Relaxed structures from a DFT study of these cases:
- RuO4 adsorbed on β-Si3N4(0001) with 6.0 Si-H and 6.0 NH per nm²
- the reaction Si-H* + RuO4 → Si-(RuO4·H)* on β-Si3N4(0001) with 6.0 Si-H and 6.0 NH per nm²
- the reaction RuO4 → RuO4(H)* (in which the surface's Si-H bond parts, with what it took from the surface in brackets) on β-Si3N4(0001) with 6.0 Si-H and 6.0 NH per nm²
- the reaction N-H* + RuO4 → N-RuO3(OH)* on β-Si3N4(0001) with 6.0 Si-H and 6.0 NH per nm²

They can include metastable forms and reference structures, such as a clean host or a free molecule. Learned potentials proposed many of the starting structures, and made any amorphous part.

A slab (H36N60O4RuSi45), relaxed in r2SCAN+rVV10 with the first 60 atoms held:
146
Lattice="13.1581 0 0 -6.5791 11.3953 0 0 0 25" pbc="T T F"
H 10.907 0.976 6
H 6.859 1.361 6
H 1.971 1.461 6
H 4.328 4.775 6
H 0.28 5.159 6
H 8.55 5.26 6
H -2.251 8.573 6
H 6.859 8.958 6
H 1.971 9.058 6
H 4.546 1.866 6.36
H -0.657 2.727 6.36
H 9.268 3.005 6.359
H -2.033 5.664 6.36
H 5.922 6.525 6.36
H 2.69 6.803 6.359
H 4.546 9.463 6.36
H -0.657 10.323 6.36
H -3.89 10.602 6.359
N 8.772 0 7.197
Si 10.487 0.212 7.197
Si 7.731 1.378 7.197
Si 1.52 2.207 7.197
N -0.203 2.392 7.197
N 4.609 2.426 7.197
N 8.752 2.779 7.197
N 2.193 3.798 7.197
Si 3.908 4.011 7.197
Si 1.152 5.177 7.197
Si 8.099 6.006 7.197
N -1.97 6.225 7.197
N 6.376 6.19 7.197
N 2.173 6.577 7.197
N -4.386 7.597 7.197
Si -2.672 7.809 7.197
Si 7.731 8.975 7.197
Si 1.52 9.804 7.197
N -0.203 9.989 7.197
N 4.609 10.023 7.197
N -4.406 10.375 7.197
N 4.386 0 8.649
N 10.985 1.02 8.649
N 1.97 1.372 8.649
N 6.782 1.406 8.649
Si 5.059 1.591 8.649
Si -1.152 2.42 8.649
Si 9.251 3.586 8.649
N -2.193 3.798 8.649
N 4.406 4.818 8.649
N 0.203 5.205 8.649
N 8.549 5.171 8.649
Si -1.52 5.39 8.649
Si 5.427 6.218 8.649
Si 2.672 7.384 8.649
N 4.386 7.597 8.649
N -2.173 8.617 8.649
N 1.97 8.969 8.649
N 6.782 9.003 8.649
Si 5.059 9.188 8.649
Si -1.152 10.017 8.649
Si -3.908 11.183 8.649
Si 10.488 0.202 10.093
Si 7.738 1.387 10.095
Si 1.509 2.212 10.094
N -0.219 2.392 10.103
N 4.619 2.415 10.104
N 8.759 2.792 10.104
N 2.194 3.799 10.109
Si 3.91 4.001 10.095
Si 1.159 5.182 10.094
Si 8.088 6.01 10.094
N -1.963 6.212 10.103
N 6.361 6.191 10.103
N 2.179 6.591 10.104
N -4.386 7.597 10.109
Si -2.67 7.798 10.094
Si 7.74 8.982 10.094
Si 1.509 9.807 10.095
N -0.218 9.988 10.103
N 4.615 10.011 10.104
N -4.398 10.388 10.103
N 2.191 11.394 10.12
N 10.953 1.03 11.528
N 1.981 1.391 11.532
N 6.793 1.385 11.537
N 4.381 4.824 11.533
N 0.21 5.174 11.53
N 8.56 5.19 11.534
N -2.195 8.619 11.532
N 1.985 8.988 11.547
N 6.795 8.983 11.533
Si 5.075 1.594 11.57
Si -1.162 2.409 11.567
Si 9.242 3.604 11.567
Si -1.502 5.39 11.568
Si 5.418 6.206 11.569
Si 2.671 7.393 11.568
Si 5.081 9.191 11.569
Si -1.171 10.006 11.56
Si -3.919 11.199 11.568
N 4.383 0.004 11.676
N -2.195 3.801 11.681
N 4.389 7.602 11.674
N 2.126 6.527 12.938
N -0.152 9.981 12.942
N 4.617 10.101 12.949
Si 10.491 0.264 13.007
Si 7.696 1.362 13.013
Si 1.559 2.193 13.008
N -0.147 2.361 12.951
N 4.606 2.496 12.952
N 8.7 2.745 12.953
Si 3.894 4.057 13.01
Si 1.123 5.142 13.003
Si 8.139 5.997 13.009
N 6.434 6.165 12.953
N -1.971 6.292 12.952
Si -2.682 7.852 13.009
Si 7.703 8.946 13.009
Si 1.541 9.813 12.984
N -4.458 10.339 12.952
N 8.775 0.003 13.187
N 2.191 3.794 13.153
N -4.384 7.598 13.156
H 4.572 1.948 13.802
H -0.607 2.653 13.803
H 9.195 2.991 13.801
H -2.016 5.739 13.798
H 5.974 6.473 13.8
H 2.479 6.905 13.807
H 4.652 9.587 13.821
H -0.596 10.317 13.787
H -3.966 10.586 13.801
H 10.949 1.067 14.157
H 2.003 1.393 14.169
H 6.784 1.367 14.176
H 4.365 4.837 14.174
H 0.216 5.178 14.173
H 8.585 5.195 14.169
H -2.206 8.64 14.168
H 6.786 8.961 14.17
O 1.96 8.95 14.357
Ru 2.17 10.028 15.897
O 3.769 10.527 16.013
H 1.826 7.74 16.162
O 0.771 10.905 16.201
O 2.011 8.42 16.833

A slab (H36N60O4RuSi45), relaxed in r2SCAN+rVV10 with the first 60 atoms held:
146
Lattice="13.1581 0 0 -6.5791 11.3953 0 0 0 25" pbc="T T F"
H 10.907 0.976 6
H 6.859 1.361 6
H 1.971 1.461 6
H 4.328 4.775 6
H 0.28 5.159 6
H 8.55 5.26 6
H -2.251 8.573 6
H 6.859 8.958 6
H 1.971 9.058 6
H 4.546 1.866 6.36
H -0.657 2.727 6.36
H 9.268 3.005 6.359
H -2.033 5.664 6.36
H 5.922 6.525 6.36
H 2.69 6.803 6.359
H 4.546 9.463 6.36
H -0.657 10.323 6.36
H -3.89 10.602 6.359
N 8.772 0 7.197
Si 10.487 0.212 7.197
Si 7.731 1.378 7.197
Si 1.52 2.207 7.197
N -0.203 2.392 7.197
N 4.609 2.426 7.197
N 8.752 2.779 7.197
N 2.193 3.798 7.197
Si 3.908 4.011 7.197
Si 1.152 5.177 7.197
Si 8.099 6.006 7.197
N -1.97 6.225 7.197
N 6.376 6.19 7.197
N 2.173 6.577 7.197
N -4.386 7.597 7.197
Si -2.672 7.809 7.197
Si 7.731 8.975 7.197
Si 1.52 9.804 7.197
N -0.203 9.989 7.197
N 4.609 10.023 7.197
N -4.406 10.375 7.197
N 4.386 0 8.649
N 10.985 1.02 8.649
N 1.97 1.372 8.649
N 6.782 1.406 8.649
Si 5.059 1.591 8.649
Si -1.152 2.42 8.649
Si 9.251 3.586 8.649
N -2.193 3.798 8.649
N 4.406 4.818 8.649
N 0.203 5.205 8.649
N 8.549 5.171 8.649
Si -1.52 5.39 8.649
Si 5.427 6.218 8.649
Si 2.672 7.384 8.649
N 4.386 7.597 8.649
N -2.173 8.617 8.649
N 1.97 8.969 8.649
N 6.782 9.003 8.649
Si 5.059 9.188 8.649
Si -1.152 10.017 8.649
Si -3.908 11.183 8.649
N 8.772 -0.001 10.109
Si 10.488 0.201 10.095
Si 7.74 1.384 10.095
Si 1.509 2.211 10.095
N -0.219 2.392 10.103
N 4.617 2.415 10.102
N 8.76 2.791 10.103
N 2.193 3.798 10.109
Si 3.909 4.001 10.096
Si 1.16 5.184 10.095
Si 8.089 6.011 10.095
N -1.963 6.211 10.104
N 6.36 6.192 10.104
N 2.182 6.59 10.104
N -4.386 7.597 10.11
Si -2.67 7.799 10.096
Si 7.739 8.983 10.096
Si 1.509 9.808 10.096
N -0.218 9.989 10.103
N 4.616 10.01 10.104
N -4.399 10.389 10.102
N 10.961 1.022 11.533
N 1.981 1.389 11.532
N 6.793 1.386 11.532
N 4.381 4.821 11.535
N 0.214 5.183 11.533
N 8.562 5.189 11.533
N -2.193 8.617 11.534
N 1.978 8.987 11.536
N 6.794 8.988 11.536
Si 5.077 1.589 11.566
Si -1.162 2.405 11.569
Si 9.243 3.602 11.569
Si -1.502 5.388 11.569
Si 5.417 6.204 11.571
Si 2.663 7.401 11.572
Si 5.078 9.188 11.571
Si -1.161 10.003 11.57
Si -3.914 11.197 11.569
N 4.386 0 11.666
N -2.193 3.798 11.678
N 4.386 7.598 11.681
N 4.61 2.492 12.947
Si 10.473 0.254 13.01
Si 7.7 1.35 13.009
Si 1.561 2.195 13.008
N -0.145 2.365 12.95
N 8.698 2.742 12.951
Si 3.901 4.048 13.016
Si 1.124 5.144 13.009
Si 8.141 5.997 13.009
N 6.435 6.162 12.952
N -1.974 6.287 12.952
N 2.118 6.539 12.953
Si -2.679 7.849 13.011
Si 7.707 8.949 13.012
Si 1.553 9.795 13.012
N -0.15 9.97 12.955
N 4.604 10.09 12.953
N -4.447 10.337 12.954
N 8.77 0.001 13.156
N 2.195 3.795 13.155
N -4.384 7.597 13.155
H 4.608 1.943 13.797
H -0.603 2.667 13.801
H 9.187 2.99 13.801
H -2.005 5.739 13.801
H 5.977 6.462 13.802
H 2.613 6.781 13.801
H 4.572 9.542 13.803
H -0.614 10.309 13.791
H -3.883 10.534 13.773
H 10.945 1.041 14.17
H 1.993 1.386 14.165
H 6.786 1.371 14.173
H 4.371 4.842 14.17
H 0.207 5.157 14.17
H 8.585 5.194 14.169
H -2.207 8.63 14.173
H 2.003 8.994 14.171
H 6.787 8.96 14.17
O -2.213 11.333 15.043
O 3.985 2.46 16.079
Ru 3.933 0.809 16.44
O 2.381 0.364 16.925
O 5.026 0.477 17.678

A slab (H36N60O4RuSi45), relaxed in r2SCAN+rVV10 with the first 60 atoms held:
146
Lattice="13.1581 0 0 -6.5791 11.3953 0 0 0 25" pbc="T T F"
H 10.907 0.976 6
H 6.859 1.361 6
H 1.971 1.461 6
H 4.328 4.775 6
H 0.28 5.159 6
H 8.55 5.26 6
H -2.251 8.573 6
H 6.859 8.958 6
H 1.971 9.058 6
H 4.546 1.866 6.36
H -0.657 2.727 6.36
H 9.269 3.005 6.359
H -2.033 5.664 6.36
H 5.922 6.525 6.36
H 2.689 6.803 6.359
H 4.546 9.463 6.36
H -0.657 10.323 6.36
H -3.89 10.602 6.359
N 8.772 0 7.197
Si 10.487 0.212 7.197
Si 7.731 1.379 7.197
Si 1.52 2.207 7.197
N -0.203 2.392 7.197
N 4.609 2.426 7.197
N 8.752 2.779 7.197
N 2.193 3.798 7.197
Si 3.908 4.011 7.197
Si 1.152 5.177 7.197
Si 8.099 6.006 7.197
N -1.97 6.225 7.197
N 6.376 6.191 7.197
N 2.173 6.577 7.197
N -4.386 7.597 7.197
Si -2.672 7.809 7.197
Si 7.731 8.975 7.197
Si 1.52 9.804 7.197
N -0.203 9.989 7.197
N 4.609 10.023 7.197
N -4.406 10.375 7.197
N 4.386 0 8.649
N 10.985 1.02 8.649
N 1.97 1.372 8.649
N 6.783 1.406 8.649
Si 5.059 1.591 8.649
Si -1.152 2.42 8.649
Si 9.251 3.586 8.649
N -2.193 3.799 8.649
N 4.406 4.818 8.649
N 0.203 5.205 8.649
N 8.549 5.171 8.649
Si -1.52 5.389 8.649
Si 5.427 6.218 8.649
Si 2.672 7.384 8.649
N 4.386 7.597 8.649
N -2.173 8.617 8.649
N 1.97 8.969 8.649
N 6.782 9.003 8.649
Si 5.059 9.188 8.649
Si -1.152 10.017 8.649
Si -3.908 11.183 8.649
N 8.773 0 10.109
Si 10.489 0.201 10.096
Si 7.74 1.384 10.095
Si 1.51 2.212 10.095
N -0.219 2.393 10.104
N 4.616 2.413 10.103
N 8.761 2.791 10.104
N 2.193 3.799 10.108
Si 3.908 4 10.095
Si 1.16 5.185 10.096
Si 8.089 6.01 10.096
N -1.962 6.211 10.104
N 6.362 6.19 10.1
N 2.181 6.59 10.102
N -4.386 7.597 10.109
Si -2.671 7.799 10.095
Si 7.738 8.982 10.096
Si 1.51 9.808 10.095
N -0.218 9.99 10.103
N 4.617 10.011 10.102
N -4.398 10.388 10.103
N 10.965 1.018 11.536
N 1.984 1.392 11.533
N 6.792 1.383 11.532
N 4.385 4.82 11.532
N 0.215 5.188 11.536
N 8.562 5.19 11.534
N -2.197 8.62 11.532
N 1.98 8.986 11.533
N 6.791 8.986 11.533
Si 5.077 1.589 11.569
Si -1.162 2.404 11.572
Si 9.243 3.603 11.571
Si -1.501 5.389 11.571
Si 5.418 6.206 11.565
Si 2.665 7.399 11.57
Si 5.075 9.187 11.57
Si -1.163 10.003 11.569
Si -3.916 11.199 11.57
N 4.385 0 11.677
N -2.192 3.799 11.68
N 4.387 7.597 11.664
N 6.434 6.166 12.944
Si 10.476 0.246 13.012
Si 7.701 1.346 13.009
Si 1.563 2.2 13.01
N -0.143 2.364 12.952
N 4.605 2.491 12.95
N 8.695 2.743 12.951
Si 3.9 4.053 13.01
Si 1.129 5.154 13.013
Si 8.136 5.995 13.014
N -1.973 6.292 12.952
N 2.13 6.542 12.954
Si -2.686 7.851 13.009
Si 7.699 8.946 13.011
Si 1.558 9.791 13.012
N -0.147 9.962 12.95
N 4.595 10.078 12.954
N -4.46 10.34 12.952
N 2.196 3.801 13.154
N -4.388 7.598 13.154
N 2.192 11.394 13.154
H 4.585 1.947 13.803
H -0.603 2.661 13.803
H 9.156 3.013 13.81
H -2.008 5.744 13.802
H 5.977 6.507 13.78
H 2.65 6.783 13.791
H 4.496 9.494 13.778
H -0.609 10.251 13.803
H -3.975 10.591 13.803
H 10.946 1.037 14.17
H 2.008 1.398 14.17
H 6.785 1.365 14.169
H 4.376 4.833 14.172
H 0.212 5.166 14.173
H 8.59 5.19 14.167
H -2.213 8.638 14.169
H 1.994 8.991 14.174
H 6.785 8.967 14.173
O 4.296 7.645 15.013
O 6.526 6.441 16.082
Ru 5.061 7.194 16.468
O 4.06 6.134 17.316
O 5.362 8.556 17.415

A slab (H36N60Si45), relaxed in r2SCAN+rVV10 with the first 60 atoms held:
141
Lattice="13.1581 0 0 -6.5791 11.3953 0 0 0 25" pbc="T T F"
H 10.907 0.976 6
H 6.859 1.361 6
H 1.971 1.461 6
H 4.328 4.775 6
H 0.28 5.159 6
H 8.55 5.26 6
H -2.251 8.573 6
H 6.859 8.958 6
H 1.971 9.058 6
H 4.546 1.866 6.36
H -0.657 2.727 6.36
H 9.268 3.005 6.359
H -2.033 5.664 6.36
H 5.922 6.525 6.36
H 2.69 6.803 6.359
H 4.546 9.463 6.36
H -0.657 10.323 6.36
H -3.89 10.602 6.359
N 8.772 0 7.197
Si 10.487 0.212 7.197
Si 7.731 1.378 7.197
Si 1.52 2.207 7.197
N -0.203 2.392 7.197
N 4.609 2.426 7.197
N 8.752 2.779 7.197
N 2.193 3.798 7.197
Si 3.908 4.011 7.197
Si 1.152 5.177 7.197
Si 8.099 6.006 7.197
N -1.97 6.225 7.197
N 6.376 6.19 7.197
N 2.173 6.577 7.197
N -4.386 7.597 7.197
Si -2.672 7.809 7.197
Si 7.731 8.975 7.197
Si 1.52 9.804 7.197
N -0.203 9.989 7.197
N 4.609 10.023 7.197
N -4.406 10.375 7.197
N 4.386 0 8.649
N 10.985 1.02 8.649
N 1.97 1.372 8.649
N 6.782 1.406 8.649
Si 5.059 1.591 8.649
Si -1.152 2.42 8.649
Si 9.251 3.586 8.649
N -2.193 3.798 8.649
N 4.406 4.818 8.649
N 0.203 5.205 8.649
N 8.549 5.171 8.649
Si -1.52 5.39 8.649
Si 5.427 6.218 8.649
Si 2.672 7.384 8.649
N 4.386 7.597 8.649
N -2.173 8.617 8.649
N 1.97 8.969 8.649
N 6.782 9.003 8.649
Si 5.059 9.188 8.649
Si -1.152 10.017 8.649
Si -3.908 11.183 8.649
N 8.772 0 10.111
Si 10.488 0.202 10.094
Si 7.739 1.386 10.094
Si 1.509 2.211 10.094
N -0.218 2.393 10.104
N 4.615 2.413 10.104
N 8.761 2.791 10.104
N 2.193 3.798 10.111
Si 3.909 4 10.094
Si 1.16 5.184 10.094
Si 8.088 6.01 10.094
N -1.963 6.212 10.104
N 6.361 6.192 10.104
N 2.181 6.59 10.104
N -4.386 7.597 10.111
Si -2.67 7.799 10.094
Si 7.739 8.982 10.094
Si 1.509 9.808 10.094
N -0.218 9.989 10.104
N 4.616 10.01 10.104
N -4.398 10.388 10.104
N 10.963 1.022 11.533
N 1.982 1.39 11.533
N 6.792 1.386 11.533
N 4.384 4.82 11.533
N 0.213 5.185 11.533
N 8.562 5.189 11.533
N -2.196 8.619 11.533
N 1.982 8.987 11.533
N 6.791 8.983 11.533
Si 5.076 1.59 11.568
Si -1.161 2.405 11.568
Si 9.242 3.601 11.568
Si -1.503 5.389 11.568
Si 5.418 6.204 11.568
Si 2.663 7.4 11.568
Si 5.076 9.187 11.568
Si -1.161 10.002 11.568
Si -3.916 11.198 11.568
N 4.386 0 11.683
N -2.193 3.799 11.683
N 4.386 7.597 11.683
Si 10.475 0.254 13.007
Si 7.7 1.348 13.007
Si 1.561 2.197 13.007
N -0.145 2.363 12.952
N 4.605 2.492 12.952
N 8.697 2.742 12.952
Si 3.896 4.052 13.007
Si 1.121 5.146 13.007
Si 8.14 5.995 13.007
N 6.435 6.16 12.952
N -1.974 6.291 12.952
N 2.119 6.54 12.952
Si -2.683 7.851 13.007
Si 7.7 8.945 13.007
Si 1.561 9.793 13.007
N -0.145 9.959 12.952
N 4.605 10.089 12.952
N -4.461 10.339 12.952
N 8.772 0 13.158
N 2.193 3.798 13.158
N -4.386 7.597 13.157
H 4.559 1.938 13.797
H -0.601 2.681 13.797
H 9.2 2.979 13.797
H -2.02 5.737 13.797
H 5.978 6.475 13.798
H 2.626 6.773 13.796
H 4.557 9.535 13.797
H -0.602 10.276 13.797
H -3.958 10.576 13.797
H 10.945 1.04 14.17
H 2.007 1.396 14.17
H 6.785 1.363 14.17
H 4.366 4.838 14.17
H 0.205 5.16 14.17
H 8.586 5.195 14.17
H -2.214 8.637 14.17
H 2.007 8.993 14.17
H 6.785 8.958 14.17
